Relaxed structures: Al0.3125Ga0.6875As/Al0.75Ga0.25As0.8125P0.1875 on GaAs(001)

Each layer is strained to the substrate's lattice, and an alloy is one quasirandom cell.

A superlattice of the two layers (Al27As44Ga21P4), relaxed in r2SCAN:
96
Lattice="7.9917 0 0 0 7.9917 0 0 0 33.7635" pbc="T T T"
Ga 3.995 3.996 0.722
Al 7.99 3.997 0.72
Al 0.01 7.99 0.713
Al 3.987 7.989 0.719
As 1.997 0.002 2.139
As 5.995 0.003 2.119
As 1.995 3.994 2.138
As 5.996 3.992 2.136
Al 5.992 1.994 3.547
Ga 5.993 5.996 3.543
Ga 1.999 1.999 3.56
Ga 2 5.993 3.553
As 4 1.997 4.966
As 7.987 1.998 4.964
As 3.999 5.995 4.963
As 7.99 5.994 4.962
Ga 0.001 3.998 6.377
Ga 3.995 3.998 6.378
Ga 0.002 7.99 6.378
Ga 3.995 7.99 6.379
As 1.999 0.002 7.793
As 5.994 -0.001 7.79
As 1.998 3.995 7.792
As 5.994 3.996 7.789
Al 1.997 1.999 9.206
Ga 5.993 1.999 9.203
Ga 1.999 5.994 9.201
Ga 5.994 5.993 9.202
As 0.001 1.996 10.622
As 3.995 1.993 10.62
As 0 5.997 10.62
As 3.997 5.999 10.619
Al 4.004 0 12.041
Al 7.985 -0.001 12.037
Ga 3.998 3.998 12.028
Al 7.988 3.998 12.025
As 1.999 0 13.438
As 1.995 3.996 13.437
As 5.996 3.995 13.445
As 5.994 0.001 13.464
Ga 2 1.999 14.855
Al 5.994 2.008 14.872
Ga 1.999 5.993 14.854
Ga 5.993 5.982 14.874
As 0.007 2.007 16.279
As 3.989 2.002 16.279
As 0.009 5.987 16.283
As 3.987 5.993 16.282
Al 0.006 0.003 17.679
Al 3.989 0.004 17.688
Al 0.048 3.993 17.703
Ga 3.95 3.995 17.702
P 1.998 3.997 19.077
As 5.996 3.999 19.068
As 1.996 7.99 19.102
As 5.995 7.99 19.091
Ga 5.992 2.012 20.494
Al 1.999 2.052 20.456
Al 1.999 5.939 20.46
Al 5.992 5.982 20.496
As 0.011 2.024 21.893
As 3.985 2.023 21.894
As 0.007 5.965 21.891
As 3.988 5.966 21.893
Al 3.999 3.995 23.348
Al 7.988 3.996 23.347
Al 0.007 7.99 23.263
Al 3.989 7.99 23.263
As 1.999 0.001 24.675
As 5.994 0 24.67
P 1.998 3.995 24.666
P 5.994 3.995 24.669
Al 1.996 2.047 26.03
Ga 5.994 2.052 26.046
Al 1.996 5.945 26.03
Ga 5.994 5.939 26.046
As 0.01 2.021 27.455
As 3.985 2.018 27.452
As 0.009 5.969 27.456
As 3.986 5.974 27.453
Al 0 0.001 28.834
Al 3.997 0.001 28.838
Al 0.04 3.994 28.898
Ga 3.957 3.994 28.896
As 1.999 0 30.249
As 5.994 7.988 30.25
P 1.997 3.996 30.266
As 5.995 3.999 30.269
Al 1.998 2.04 31.626
Al 1.999 5.952 31.628
Ga 5.991 1.998 31.669
Al 5.992 5.995 31.676
As 0.014 2.003 33.066
As 3.982 1.998 33.067
As 0.013 5.989 33.064
As 3.982 5.992 33.065
